Relaxed point defects in Hf2SnC (P63/mmc)

Each is one defect in a periodic cell, named by the atoms that it adds and removes. Nearby atoms may have rearranged, and its site needn't be the most stable one. Unless it was free, the lattice is the bulk crystal's, which may come from another functional.

One C vacancy (C17Hf36Sn18), relaxed in r2SCAN:
71
Lattice="-9.9879 0 0 4.994 -8.6498 0 0 0 14.4316" pbc="T T T"
C -3.321 -5.752 0
C 3.321 -5.752 0
C -4.994 -2.883 0.014
C -1.673 -2.898 0
C 1.673 -2.898 0
C -6.642 0 0
C -3.346 0 0
Hf -3.308 -7.676 1.224
Hf 0 -7.69 1.208
Hf 3.308 -7.676 1.224
Hf -4.994 -4.827 1.215
Hf -1.666 -4.805 1.208
Hf 1.666 -4.805 1.208
Hf -6.677 -1.912 1.215
Hf -3.311 -1.912 1.215
Hf 0 -1.947 1.224
Sn -4.994 -6.743 3.612
Sn -1.675 -6.733 3.593
Sn 1.675 -6.733 3.593
Sn -6.653 -3.841 3.606
Sn -3.335 -3.841 3.606
Sn 0 -3.833 3.593
Sn -8.337 -0.953 3.612
Sn -4.994 -0.968 3.606
Sn -1.651 -0.953 3.612
Hf -3.327 -7.688 5.996
Hf 0 -7.692 5.989
Hf 3.327 -7.688 5.996
Hf -4.994 -4.802 6.002
Hf -1.668 -4.804 5.989
Hf 1.668 -4.804 5.989
Hf -6.656 -1.924 6.002
Hf -3.332 -1.924 6.002
Hf 0 -1.924 5.996
C -3.328 -5.765 7.216
C 0 -5.767 7.202
C 3.328 -5.765 7.216
C -4.994 -2.883 7.229
C -1.666 -2.885 7.216
C 1.666 -2.885 7.216
C -6.656 0 7.216
C -3.331 0 7.216
C 0 0 7.216
Hf -4.994 -6.725 8.436
Hf -1.662 -6.726 8.43
Hf 1.662 -6.726 8.43
Hf -6.662 -3.846 8.442
Hf -3.326 -3.846 8.442
Hf 0 -3.848 8.43
Hf -8.321 -0.962 8.436
Hf -4.994 -0.957 8.442
Hf -1.667 -0.962 8.436
Sn -3.343 -7.696 10.82
Sn 0 -7.682 10.826
Sn 3.343 -7.696 10.82
Sn -4.994 -4.817 10.839
Sn -1.659 -4.809 10.826
Sn 1.659 -4.809 10.826
Sn -6.669 -1.916 10.839
Sn -3.319 -1.916 10.839
Sn 0 -1.907 10.82
Hf -4.994 -6.703 13.208
Hf -1.683 -6.738 13.217
Hf 1.683 -6.738 13.217
Hf -6.66 -3.845 13.223
Hf -3.328 -3.845 13.223
Hf 0 -3.823 13.217
Hf -8.302 -0.973 13.208
Hf -4.994 -0.96 13.223
Hf -1.686 -0.973 13.208
C 0 -5.767 14.418
